Relaxed structures from a DFT study of a neutral P atom on N's site in clean GaN(0001)-2×2 with Ga adatoms

They can include metastable forms and reference structures, such as a clean host or a free molecule. Learned potentials proposed many of the starting structures, and made any amorphous part.

A slab (B3F9Ga63H9N59P), relaxed in r2SCAN+rVV10 with the first 45 atoms held:
144
Lattice="11.0051 0 0 -5.5026 9.5307 0 0 0 27.5" pbc="T T F"
F 0.544 0.077 6
F 2.546 1.078 6
F 7.915 2.021 6
F 6.047 3.254 6
F 8.049 4.255 6
F 2.412 5.198 6
F 0.545 6.431 6
F 2.546 7.432 6
F -3.091 8.375 6
B 1.834 0 6.457
B 7.337 3.177 6.457
B 1.834 6.354 6.457
H 7.337 0 6.987
H -0.917 1.588 6.987
H 4.586 1.588 6.987
H 1.834 3.177 6.987
H -0.917 4.765 6.987
H 4.585 4.765 6.987
H -3.668 6.354 6.987
H -0.917 7.942 6.987
H 4.585 7.942 6.987
N 1.834 0 7.997
N 7.337 0 7.997
N -0.917 1.588 7.997
N 4.586 1.588 7.997
N 1.834 3.177 7.997
N 7.337 3.177 7.997
N -0.917 4.765 7.997
N 4.585 4.765 7.997
N -3.668 6.354 7.997
N 1.834 6.354 7.997
N -0.917 7.942 7.997
N 4.585 7.942 7.997
Ga 3.668 0 8.635
Ga 9.171 0 8.635
Ga 0.917 1.588 8.635
Ga 6.42 1.588 8.635
Ga -1.834 3.177 8.635
Ga 3.668 3.177 8.635
Ga 0.917 4.765 8.635
Ga 6.42 4.765 8.635
Ga -1.834 6.354 8.635
Ga 3.668 6.354 8.635
Ga -4.585 7.942 8.635
Ga 0.917 7.942 8.635
N 9.174 0.001 10.571
N 0.91 1.594 10.572
N 6.42 1.583 10.58
N -1.824 3.176 10.579
N 3.667 3.18 10.572
N 0.913 4.763 10.579
N 6.418 4.774 10.572
N -1.837 6.351 10.571
N 3.673 6.357 10.579
N 0.915 7.945 10.572
N 6.416 7.933 10.579
N -1.829 9.528 10.58
Ga 1.825 0.002 11.208
Ga -0.914 1.59 11.239
Ga 4.586 1.587 11.226
Ga 1.824 3.175 11.224
Ga 7.339 3.186 11.208
Ga -0.916 4.764 11.236
Ga 4.592 4.773 11.224
Ga 1.833 6.356 11.223
Ga 7.334 6.351 11.239
Ga -0.911 7.937 11.224
Ga 4.586 7.941 11.236
Ga 1.836 9.522 11.224
N 1.817 0.005 13.152
N -0.911 1.588 13.183
N 4.585 1.59 13.171
N 1.818 3.173 13.161
N 7.342 3.194 13.152
N -0.918 4.767 13.177
N 4.597 4.777 13.161
N 7.334 6.348 13.183
N 1.83 6.36 13.175
N -0.905 7.929 13.161
N 4.585 7.944 13.177
N 1.84 9.514 13.161
Ga 9.171 0.001 13.825
Ga 6.451 1.59 13.766
Ga 3.653 3.204 13.771
Ga 9.169 3.177 13.82
Ga 0.919 4.767 13.821
Ga -1.835 6.355 13.825
Ga 3.666 6.354 13.82
Ga -4.584 7.944 13.82
Ga -1.851 9.505 13.766
Ga 0.922 1.587 13.851
Ga 6.419 4.761 13.851
Ga 0.916 7.944 13.851
N 6.465 1.589 15.69
N 3.645 3.217 15.694
N -1.858 9.492 15.69
N 9.168 0.006 15.76
N 0.932 1.588 15.827
N 9.167 3.172 15.757
N 0.924 4.766 15.757
N 6.412 4.753 15.827
N 3.665 6.349 15.757
N -1.838 6.36 15.76
N -4.579 7.943 15.757
N 0.91 7.955 15.827
Ga 4.586 1.588 16.152
Ga 7.351 0.039 16.447
Ga 10.065 1.589 16.426
Ga 7.352 3.139 16.447
Ga 1.859 3.21 16.446
Ga -0.917 4.766 16.404
Ga 4.545 4.76 16.446
Ga 1.845 6.334 16.427
Ga -3.657 6.374 16.427
Ga -0.958 7.949 16.447
Ga 4.586 7.942 16.404
Ga -3.643 9.499 16.447
P 4.586 1.588 18.329
N -0.917 4.766 18.274
N 4.586 7.942 18.274
N 7.409 0.007 18.431
N 10.078 1.589 18.392
N 1.803 3.243 18.431
N 7.409 3.171 18.431
N 4.544 4.825 18.431
N 1.84 6.345 18.393
N -3.663 6.363 18.393
N -0.959 7.883 18.43
N -3.699 9.465 18.431
Ga 0.934 1.589 18.721
Ga 6.411 4.751 18.721
Ga 0.909 7.957 18.721
Ga -1.77 3.202 19.158
Ga 0.863 4.809 19.16
Ga -1.844 6.286 19.158
Ga 3.659 6.422 19.159
Ga 6.366 7.9 19.159
Ga 3.733 9.506 19.157
Ga 3.57 3.347 19.347
Ga 6.617 1.589 19.35
Ga -1.933 9.36 19.352
Ga -0.919 4.765 20.837
Ga 4.585 7.943 20.837
Ga 4.585 1.59 20.956

A slab (B3F9Ga63H9N59P), relaxed in r2SCAN+rVV10 with the first 45 atoms held:
144
Lattice="11.0051 0 0 -5.5026 9.5307 0 0 0 27.5" pbc="T T F"
F 0.544 0.077 6
F 2.546 1.078 6
F 7.915 2.021 6
F 6.047 3.254 6
F 8.049 4.255 6
F 2.412 5.198 6
F 0.545 6.431 6
F 2.546 7.432 6
F -3.091 8.375 6
B 1.834 0 6.457
B 7.337 3.177 6.457
B 1.834 6.354 6.457
H 7.337 0 6.987
H -0.917 1.588 6.987
H 4.586 1.588 6.987
H 1.834 3.177 6.987
H -0.917 4.765 6.987
H 4.585 4.765 6.987
H -3.668 6.354 6.987
H -0.917 7.942 6.987
H 4.585 7.942 6.987
N 1.834 0 7.997
N 7.337 0 7.997
N -0.917 1.588 7.997
N 4.586 1.588 7.997
N 1.834 3.177 7.997
N 7.337 3.177 7.997
N -0.917 4.765 7.997
N 4.585 4.765 7.997
N -3.668 6.354 7.997
N 1.834 6.354 7.997
N -0.917 7.942 7.997
N 4.585 7.942 7.997
Ga 3.668 0 8.635
Ga 9.171 0 8.635
Ga 0.917 1.588 8.635
Ga 6.42 1.588 8.635
Ga -1.834 3.177 8.635
Ga 3.668 3.177 8.635
Ga 0.917 4.765 8.635
Ga 6.42 4.765 8.635
Ga -1.834 6.354 8.635
Ga 3.668 6.354 8.635
Ga -4.585 7.942 8.635
Ga 0.917 7.942 8.635
N 3.676 0.001 10.577
N 9.17 0 10.571
N 0.915 1.596 10.575
N 6.417 1.583 10.579
N -1.828 3.178 10.577
N 3.668 3.178 10.571
N 0.915 4.759 10.579
N 6.415 4.77 10.576
N -1.834 6.355 10.571
N 3.673 6.351 10.578
N 0.913 7.947 10.576
N 6.417 7.936 10.579
Ga 1.835 0.003 11.21
Ga -0.914 1.592 11.226
Ga 4.586 1.588 11.229
Ga 1.832 3.176 11.234
Ga 7.337 3.179 11.214
Ga -0.915 4.764 11.229
Ga 4.587 4.766 11.232
Ga 1.833 6.355 11.215
Ga 7.334 6.35 11.229
Ga -0.915 7.945 11.23
Ga 4.584 7.938 11.226
Ga 1.83 9.528 11.229
N 1.835 0.006 13.156
N -0.913 1.591 13.165
N 4.585 1.592 13.168
N 1.834 3.174 13.177
N 7.339 3.182 13.163
N -0.916 4.767 13.168
N 4.588 4.763 13.174
N 7.336 6.347 13.17
N 1.831 6.356 13.165
N -0.914 7.945 13.172
N 4.58 7.936 13.165
N 1.831 9.525 13.171
Ga 3.666 0.004 13.813
Ga 9.174 0.002 13.796
Ga 0.917 1.584 13.827
Ga 6.421 1.593 13.804
Ga -1.832 3.179 13.813
Ga 3.669 3.178 13.822
Ga 0.918 4.768 13.817
Ga 6.418 4.761 13.832
Ga 3.662 6.346 13.819
Ga -1.832 6.356 13.809
Ga -4.584 7.947 13.792
Ga 0.917 7.937 13.832
N 9.178 0.003 15.725
N 6.427 1.594 15.74
N -1.834 6.363 15.742
N -4.587 7.95 15.722
N 3.666 0.011 15.755
N 0.911 1.577 15.786
N -1.824 3.181 15.755
N 3.667 3.177 15.758
N 0.917 4.765 15.755
N 6.417 4.759 15.796
N 3.657 6.336 15.763
N 0.913 7.937 15.796
Ga 7.361 0.022 16.371
Ga 4.595 1.598 16.422
Ga 10.064 1.584 16.41
Ga 1.836 3.18 16.416
Ga 7.36 3.152 16.406
Ga -0.913 4.778 16.422
Ga 4.559 4.753 16.441
Ga 1.837 6.324 16.441
Ga -3.663 6.386 16.371
Ga 4.583 7.938 16.374
Ga -0.951 7.951 16.406
Ga -3.66 9.507 16.41
N 4.583 7.937 18.249
N 7.383 0.024 18.318
N 4.672 1.585 18.304
N -0.963 4.838 18.305
N -3.671 6.406 18.318
N 9.991 1.559 18.377
N 7.386 3.159 18.383
N 4.635 4.796 18.416
N 1.836 6.412 18.416
N -0.957 7.977 18.382
N -3.645 9.432 18.377
Ga 6.491 4.784 18.699
Ga 0.897 8.013 18.699
P 1.879 3.255 18.765
Ga 0.78 1.352 18.899
Ga 3.686 0.069 19.108
Ga 6.505 1.559 19.128
Ga -1.783 3.226 19.108
Ga -1.902 6.412 19.126
Ga 3.685 6.383 19.134
Ga 6.379 7.895 19.116
Ga 3.648 9.472 19.115
Ga 4.055 3.173 19.396
Ga 0.72 5.098 19.398
Ga 4.594 7.958 20.789
Ga 4.833 1.395 20.869
Ga -1.21 4.884 20.869

A slab (B3F9Ga63H9N59P), relaxed in r2SCAN+rVV10 with the first 45 atoms held:
144
Lattice="11.0051 0 0 -5.5026 9.5307 0 0 0 27.5" pbc="T T F"
F 0.544 0.077 6
F 2.546 1.078 6
F 7.915 2.021 6
F 6.047 3.254 6
F 8.049 4.255 6
F 2.412 5.198 6
F 0.545 6.431 6
F 2.546 7.432 6
F -3.091 8.375 6
B 1.834 0 6.457
B 7.337 3.177 6.457
B 1.834 6.354 6.457
H 7.337 0 6.987
H -0.917 1.588 6.987
H 4.586 1.588 6.987
H 1.834 3.177 6.987
H -0.917 4.765 6.987
H 4.585 4.765 6.987
H -3.668 6.354 6.987
H -0.917 7.942 6.987
H 4.585 7.942 6.987
N 1.834 0 7.997
N 7.337 0 7.997
N -0.917 1.588 7.997
N 4.586 1.588 7.997
N 1.834 3.177 7.997
N 7.337 3.177 7.997
N -0.917 4.765 7.997
N 4.585 4.765 7.997
N -3.668 6.354 7.997
N 1.834 6.354 7.997
N -0.917 7.942 7.997
N 4.585 7.942 7.997
Ga 3.668 0 8.635
Ga 9.171 0 8.635
Ga 0.917 1.588 8.635
Ga 6.42 1.588 8.635
Ga -1.834 3.177 8.635
Ga 3.668 3.177 8.635
Ga 0.917 4.765 8.635
Ga 6.42 4.765 8.635
Ga -1.834 6.354 8.635
Ga 3.668 6.354 8.635
Ga -4.585 7.942 8.635
Ga 0.917 7.942 8.635
N 9.171 0.001 10.576
N 0.905 1.583 10.57
N 6.431 1.581 10.574
N -1.829 3.176 10.585
N 3.668 3.178 10.573
N 0.906 4.771 10.573
N 6.43 4.773 10.57
N -1.835 6.354 10.576
N 3.669 6.366 10.573
N 0.915 7.946 10.582
N 6.418 7.938 10.585
N -1.833 9.518 10.574
Ga 1.833 0.003 11.227
Ga -0.918 1.59 11.241
Ga 4.599 1.565 11.196
Ga 1.805 3.175 11.195
Ga 7.334 3.179 11.227
Ga -0.921 4.764 11.24
Ga 4.602 4.79 11.195
Ga -3.669 6.355 11.241
Ga 1.833 6.355 11.228
Ga -0.911 7.939 11.24
Ga 4.589 7.945 11.24
Ga 1.834 9.524 11.241
N 4.605 1.555 13.121
N 1.79 3.173 13.12
N 4.611 4.802 13.12
N 1.837 0.015 13.185
N -0.918 1.59 13.186
N 7.322 3.182 13.185
N -0.924 4.764 13.183
N 1.837 6.348 13.187
N -3.669 6.355 13.186
N -0.906 7.936 13.185
N 4.591 7.948 13.183
N 1.834 9.517 13.185
Ga 3.665 3.182 13.595
Ga 9.171 0.002 13.826
Ga 6.42 1.58 13.828
Ga 9.159 3.175 13.831
Ga 0.914 4.758 13.832
Ga -1.836 6.355 13.826
Ga 3.676 6.353 13.832
Ga -4.577 7.952 13.831
Ga -1.827 9.527 13.828
Ga 0.913 1.597 13.858
Ga 6.414 4.773 13.858
Ga 0.923 7.932 13.859
N 9.173 0.006 15.761
N 6.489 1.538 15.774
N 0.85 1.565 15.835
P 3.67 3.175 15.802
N 9.145 3.172 15.773
N 0.851 4.795 15.778
N 6.473 4.812 15.835
N -1.84 6.355 15.761
N 3.676 6.427 15.778
N 0.929 7.923 15.836
N -4.568 7.962 15.773
N -1.825 9.446 15.774
Ga 10.016 1.584 16.448
Ga -0.972 4.773 16.427
Ga -3.628 6.414 16.448
Ga 4.607 7.994 16.427
Ga 4.711 1.37 16.518
Ga 7.329 3.152 16.451
Ga 1.86 6.309 16.453
Ga -0.929 7.888 16.45
Ga -3.643 9.525 16.451
Ga 1.887 9.514 16.45
Ga 1.61 3.211 16.564
Ga 4.668 4.976 16.564
N -0.92 4.76 18.304
N 4.592 7.942 18.304
N 7.36 0.007 18.429
N 4.613 1.541 18.374
N 10.047 1.583 18.421
N 7.348 3.142 18.432
N 1.861 6.309 18.437
N -3.643 6.386 18.421
N -0.935 7.926 18.429
N -3.644 9.503 18.432
N 1.797 3.185 18.532
N 4.597 4.802 18.532
Ga 0.927 7.925 18.746
Ga 0.895 1.552 18.809
Ga 6.462 4.767 18.808
Ga 6.424 1.57 19.226
Ga 3.69 3.14 19.177
Ga -1.819 3.195 19.169
Ga 0.868 4.781 19.235
Ga -1.821 6.331 19.187
Ga 3.68 6.404 19.236
Ga 6.396 7.938 19.17
Ga -1.82 9.518 19.226
Ga 3.683 9.508 19.187
Ga 4.595 1.572 20.868
Ga -0.968 4.766 20.852
Ga 4.61 7.987 20.853

A slab (B3F9Ga63H9N59P), relaxed in r2SCAN+rVV10 with the first 45 atoms held:
144
Lattice="11.0051 0 0 -5.5026 9.5307 0 0 0 27.5" pbc="T T F"
F 0.544 0.077 6
F 2.546 1.078 6
F 7.915 2.021 6
F 6.047 3.254 6
F 8.049 4.255 6
F 2.412 5.198 6
F 0.545 6.431 6
F 2.546 7.432 6
F -3.091 8.375 6
B 1.834 0 6.457
B 7.337 3.177 6.457
B 1.834 6.354 6.457
H 7.337 0 6.987
H -0.917 1.588 6.987
H 4.586 1.588 6.987
H 1.834 3.177 6.987
H -0.917 4.765 6.987
H 4.585 4.765 6.987
H -3.668 6.354 6.987
H -0.917 7.942 6.987
H 4.585 7.942 6.987
N 1.834 0 7.997
N 7.337 0 7.997
N -0.917 1.588 7.997
N 4.586 1.588 7.997
N 1.834 3.177 7.997
N 7.337 3.177 7.997
N -0.917 4.765 7.997
N 4.585 4.765 7.997
N -3.668 6.354 7.997
N 1.834 6.354 7.997
N -0.917 7.942 7.997
N 4.585 7.942 7.997
Ga 3.668 0 8.635
Ga 9.171 0 8.635
Ga 0.917 1.588 8.635
Ga 6.42 1.588 8.635
Ga -1.834 3.177 8.635
Ga 3.668 3.177 8.635
Ga 0.917 4.765 8.635
Ga 6.42 4.765 8.635
Ga -1.834 6.354 8.635
Ga 3.668 6.354 8.635
Ga -4.585 7.942 8.635
Ga 0.917 7.942 8.635
N 0.913 1.594 10.579
N 6.415 1.583 10.585
N -1.836 3.187 10.573
N 3.681 3.179 10.565
N 0.91 4.772 10.573
N 6.416 4.771 10.58
N -1.834 6.353 10.576
N 3.676 6.355 10.585
N 0.914 7.948 10.58
N 6.412 7.925 10.573
N -1.815 9.529 10.573
N 3.66 9.521 10.566
Ga 4.585 1.587 11.243
Ga 10.065 1.59 11.196
Ga 1.845 3.197 11.196
Ga 7.331 3.179 11.224
Ga -0.916 4.763 11.243
Ga 4.591 4.771 11.24
Ga 7.336 6.348 11.24
Ga 1.835 6.36 11.224
Ga -0.912 7.94 11.24
Ga 4.587 7.942 11.243
Ga -3.657 9.511 11.179
Ga 1.827 9.528 11.24
N 10.053 1.587 13.123
N 1.853 3.206 13.123
N -3.651 9.5 13.114
N 4.572 1.589 13.191
N 7.328 3.179 13.175
N -0.911 4.756 13.191
N 4.591 4.771 13.184
N -3.664 6.345 13.183
N 1.837 6.362 13.175
N -0.911 7.934 13.183
N 4.591 7.954 13.191
N 1.827 9.529 13.183
Ga 0.918 1.586 13.608
Ga 9.164 0.01 13.837
Ga 6.413 1.59 13.83
Ga 3.664 3.188 13.837
Ga 9.162 3.167 13.832
Ga 0.93 4.768 13.832
Ga 6.421 4.764 13.846
Ga -1.83 6.348 13.834
Ga 3.67 6.36 13.83
Ga -4.572 7.942 13.832
Ga 0.918 7.941 13.846
Ga -1.841 9.519 13.832
N 6.403 1.589 15.771
N 3.721 3.228 15.778
N 9.1 3.197 15.775
N 0.935 4.837 15.775
N 6.42 4.765 15.812
N -1.826 6.339 15.774
N 3.677 6.369 15.771
N 0.917 7.942 15.812
N 6.438 7.871 15.775
N -1.782 9.479 15.775
N 3.597 9.51 15.778
P 0.917 1.588 15.851
Ga 7.298 0.015 16.446
Ga 4.565 1.588 16.432
Ga 7.299 3.162 16.446
Ga -0.907 4.747 16.431
Ga 4.592 4.806 16.446
Ga -3.637 6.328 16.446
Ga 1.866 6.38 16.446
Ga -0.91 7.902 16.446
Ga 4.596 7.96 16.432
Ga 9.816 1.589 16.565
Ga 1.97 3.413 16.566
Ga -3.532 9.295 16.566
N 4.573 1.588 18.307
N -0.911 4.754 18.307
N 4.592 7.953 18.307
N 7.345 0.021 18.423
N 7.345 3.155 18.423
N 4.563 4.769 18.423
N 1.849 6.336 18.423
N -3.654 6.372 18.423
N -0.939 7.939 18.423
N 10.01 1.588 18.519
N 1.873 3.245 18.519
N -3.629 9.462 18.519
Ga 0.918 1.588 18.648
Ga 6.42 4.765 18.765
Ga 0.918 7.942 18.766
Ga 3.711 0.018 19.224
Ga 6.397 1.588 19.175
Ga -1.839 3.222 19.224
Ga 3.711 3.159 19.223
Ga 0.881 4.793 19.225
Ga -1.823 6.334 19.173
Ga 3.68 6.373 19.175
Ga 6.383 7.915 19.224
Ga 3.664 9.485 19.223
Ga 4.635 1.589 20.856
Ga -0.943 4.809 20.856
Ga 4.56 7.899 20.856

A slab (B3F9Ga63H9N59P), relaxed in r2SCAN+rVV10 with the first 45 atoms held:
144
Lattice="11.0051 0 0 -5.5026 9.5307 0 0 0 27.5" pbc="T T F"
F 0.544 0.077 6
F 2.546 1.078 6
F 7.915 2.021 6
F 6.047 3.254 6
F 8.049 4.255 6
F 2.412 5.198 6
F 0.545 6.431 6
F 2.546 7.432 6
F -3.091 8.375 6
B 1.834 0 6.457
B 7.337 3.177 6.457
B 1.834 6.354 6.457
H 7.337 0 6.987
H -0.917 1.588 6.987
H 4.586 1.588 6.987
H 1.834 3.177 6.987
H -0.917 4.765 6.987
H 4.585 4.765 6.987
H -3.668 6.354 6.987
H -0.917 7.942 6.987
H 4.585 7.942 6.987
N 1.834 0 7.997
N 7.337 0 7.997
N -0.917 1.588 7.997
N 4.586 1.588 7.997
N 1.834 3.177 7.997
N 7.337 3.177 7.997
N -0.917 4.765 7.997
N 4.585 4.765 7.997
N -3.668 6.354 7.997
N 1.834 6.354 7.997
N -0.917 7.942 7.997
N 4.585 7.942 7.997
Ga 3.668 0 8.635
Ga 9.171 0 8.635
Ga 0.917 1.588 8.635
Ga 6.42 1.588 8.635
Ga -1.834 3.177 8.635
Ga 3.668 3.177 8.635
Ga 0.917 4.765 8.635
Ga 6.42 4.765 8.635
Ga -1.834 6.354 8.635
Ga 3.668 6.354 8.635
Ga -4.585 7.942 8.635
Ga 0.917 7.942 8.635
N 6.455 1.581 10.549
N 3.65 3.209 10.542
N -1.845 9.497 10.549
N 9.178 0.002 10.579
N 0.924 1.593 10.592
N -1.821 3.173 10.587
N 0.914 4.766 10.587
N 6.412 4.762 10.592
N -1.84 6.349 10.579
N 3.67 6.357 10.587
N 6.417 7.929 10.587
N 0.909 7.955 10.592
Ga 4.587 1.587 11.04
Ga -0.906 1.589 11.25
Ga 7.345 3.176 11.237
Ga -0.916 4.763 11.239
Ga 7.331 6.344 11.25
Ga 1.83 6.362 11.234
Ga 4.587 7.941 11.239
Ga -3.672 9.523 11.237
Ga 1.829 3.183 11.253
Ga 4.583 4.773 11.253
Ga -0.919 7.936 11.253
Ga 1.841 9.529 11.253
N -0.893 1.587 13.202
P 4.585 1.59 13.232
N 1.77 3.219 13.205
N 7.406 3.212 13.196
N -0.917 4.766 13.184
N 4.581 4.842 13.205
N 7.326 6.332 13.202
N 1.822 6.375 13.193
N -0.921 7.863 13.204
N 4.585 7.943 13.184
N -3.734 9.488 13.196
N 1.905 9.495 13.204
Ga -1.785 3.184 13.848
Ga 0.886 4.807 13.848
Ga 3.648 6.402 13.848
Ga 6.389 7.903 13.848
Ga 0.935 1.586 13.877
Ga 6.665 1.59 13.939
Ga 3.546 3.39 13.945
Ga 6.412 4.749 13.877
Ga -1.853 6.306 13.853
Ga 0.91 7.955 13.877
Ga -1.958 9.319 13.939
Ga 3.719 9.523 13.853
N 9.18 0.003 15.795
N -1.825 3.173 15.793
N 0.916 4.775 15.793
N -1.842 6.347 15.796
N 3.661 6.36 15.793
N 6.419 7.933 15.793
N 0.925 1.588 15.854
N 6.479 1.588 15.86
N 3.639 3.228 15.864
N 6.416 4.759 15.854
N 0.914 7.948 15.855
N -1.864 9.48 15.86
Ga 4.586 1.588 16.407
Ga 7.372 0.008 16.499
Ga 10.065 1.589 16.467
Ga 1.823 3.212 16.499
Ga 7.373 3.168 16.499
Ga -0.917 4.765 16.452
Ga 4.561 4.792 16.499
Ga 1.846 6.333 16.467
Ga -3.657 6.374 16.467
Ga -0.942 7.916 16.499
Ga 4.586 7.942 16.452
Ga -3.679 9.495 16.499
N 4.586 1.588 18.291
N -0.917 4.765 18.323
N 4.586 7.942 18.323
N 10.056 1.588 18.442
N 1.851 6.326 18.442
N -3.652 6.381 18.442
N 7.358 0.014 18.466
N 1.836 3.202 18.467
N 7.358 3.162 18.466
N 4.563 4.776 18.466
N -0.94 7.931 18.466
N -3.666 9.505 18.466
Ga 0.91 1.588 18.786
Ga 6.424 4.772 18.786
Ga 0.921 7.935 18.786
Ga 3.685 0.027 19.186
Ga 6.388 1.588 19.186
Ga 3.685 3.149 19.184
Ga -1.813 3.199 19.207
Ga 0.887 4.773 19.209
Ga -1.825 6.324 19.207
Ga 3.678 6.383 19.209
Ga 6.39 7.935 19.208
Ga 3.69 9.508 19.207
Ga 4.585 1.589 20.839
Ga -0.918 4.765 20.861
Ga 4.586 7.943 20.861

A slab (B3F9Ga63H9N59P), relaxed in r2SCAN+rVV10 with the first 45 atoms held:
144
Lattice="11.0051 0 0 -5.5026 9.5307 0 0 0 27.5" pbc="T T F"
F 0.544 0.077 6
F 2.546 1.078 6
F 7.915 2.021 6
F 6.047 3.254 6
F 8.049 4.255 6
F 2.412 5.198 6
F 0.545 6.431 6
F 2.546 7.432 6
F -3.091 8.375 6
B 1.834 0 6.457
B 7.337 3.177 6.457
B 1.834 6.354 6.457
H 7.337 0 6.987
H -0.917 1.588 6.987
H 4.586 1.588 6.987
H 1.834 3.177 6.987
H -0.917 4.765 6.987
H 4.585 4.765 6.987
H -3.668 6.354 6.987
H -0.917 7.942 6.987
H 4.585 7.942 6.987
N 1.834 0 7.997
N 7.337 0 7.997
N -0.917 1.588 7.997
N 4.586 1.588 7.997
N 1.834 3.177 7.997
N 7.337 3.177 7.997
N -0.917 4.765 7.997
N 4.585 4.765 7.997
N -3.668 6.354 7.997
N 1.834 6.354 7.997
N -0.917 7.942 7.997
N 4.585 7.942 7.997
Ga 3.668 0 8.635
Ga 9.171 0 8.635
Ga 0.917 1.588 8.635
Ga 6.42 1.588 8.635
Ga -1.834 3.177 8.635
Ga 3.668 3.177 8.635
Ga 0.917 4.765 8.635
Ga 6.42 4.765 8.635
Ga -1.834 6.354 8.635
Ga 3.668 6.354 8.635
Ga -4.585 7.942 8.635
Ga 0.917 7.942 8.635
N 0.892 1.561 10.546
N 3.704 3.178 10.542
N 0.895 4.792 10.55
N 3.668 0.008 10.596
N 6.423 1.585 10.587
N -1.819 3.176 10.596
N 6.422 4.769 10.583
N 3.669 6.345 10.595
N -1.837 6.362 10.579
N 6.411 7.932 10.587
N 0.907 7.953 10.583
N 3.666 9.524 10.579
Ga 1.83 3.174 11.04
Ga 7.342 3.179 11.234
Ga 1.826 6.364 11.236
Ga 7.333 6.352 11.24
Ga 4.582 7.935 11.25
Ga -0.919 7.95 11.25
Ga -3.678 9.526 11.238
Ga 1.83 9.528 11.24
Ga 4.595 1.589 11.252
Ga 10.087 1.58 11.255
Ga -0.92 4.773 11.252
Ga 4.598 4.766 11.253
N 10.031 1.539 13.206
N 4.657 1.56 13.202
P 1.829 3.166 13.233
N 7.352 3.183 13.193
N -0.98 4.814 13.202
N 4.663 4.797 13.204
N 7.335 6.348 13.186
N 1.822 6.438 13.195
N 4.574 7.926 13.2
N -0.922 7.959 13.201
N -3.683 9.459 13.198
N 1.831 9.526 13.186
Ga 3.656 0.013 13.848
Ga 6.475 1.581 13.848
Ga -1.82 3.175 13.848
Ga 6.405 7.893 13.848
Ga 3.907 3.181 13.94
Ga 6.472 4.774 13.877
Ga 0.802 4.976 13.935
Ga 3.656 6.337 13.851
Ga -1.87 6.397 13.853
Ga 0.9 7.991 13.877
Ga 3.631 9.492 13.853
Ga 0.795 1.375 13.978
N 3.662 0.001 15.793
N 6.437 1.589 15.792
N -1.832 3.173 15.793
N 3.661 6.344 15.796
N -1.844 6.37 15.795
N 6.421 7.932 15.793
N 3.657 9.527 15.796
N 0.891 1.545 15.93
N 3.718 3.185 15.859
N 0.898 4.813 15.855
N 6.431 4.769 15.852
N 0.913 7.954 15.853
Ga 1.85 3.207 16.426
Ga 4.583 7.939 16.448
Ga 7.35 0.027 16.479
Ga 4.604 1.572 16.469
Ga 10.027 1.582 16.498
Ga 7.354 3.154 16.469
Ga -0.941 4.774 16.469
Ga 4.574 4.785 16.498
Ga -3.654 6.38 16.479
Ga 1.855 6.354 16.499
Ga -0.947 7.947 16.469
Ga -3.645 9.475 16.499
N 4.59 1.577 18.335
N -0.931 4.764 18.334
N 4.585 7.943 18.32
N 1.849 3.204 18.414
N 7.35 3.151 18.444
N -0.947 7.942 18.444
N 7.35 0.027 18.452
N 10.046 1.589 18.464
N 4.564 4.773 18.467
N 1.85 6.339 18.467
N -3.653 6.38 18.451
N -3.648 9.496 18.464
Ga 0.917 1.589 18.729
Ga 6.426 4.765 18.78
Ga 0.913 7.948 18.78
Ga 3.685 0.017 19.218
Ga 6.395 1.591 19.21
Ga 3.675 3.15 19.184
Ga -1.829 3.2 19.217
Ga 0.889 4.759 19.186
Ga -1.821 6.335 19.208
Ga 3.684 6.382 19.218
Ga 6.389 7.94 19.21
Ga 3.681 9.504 19.209
Ga 4.581 1.599 20.859
Ga -0.91 4.767 20.858
Ga 4.586 7.945 20.863
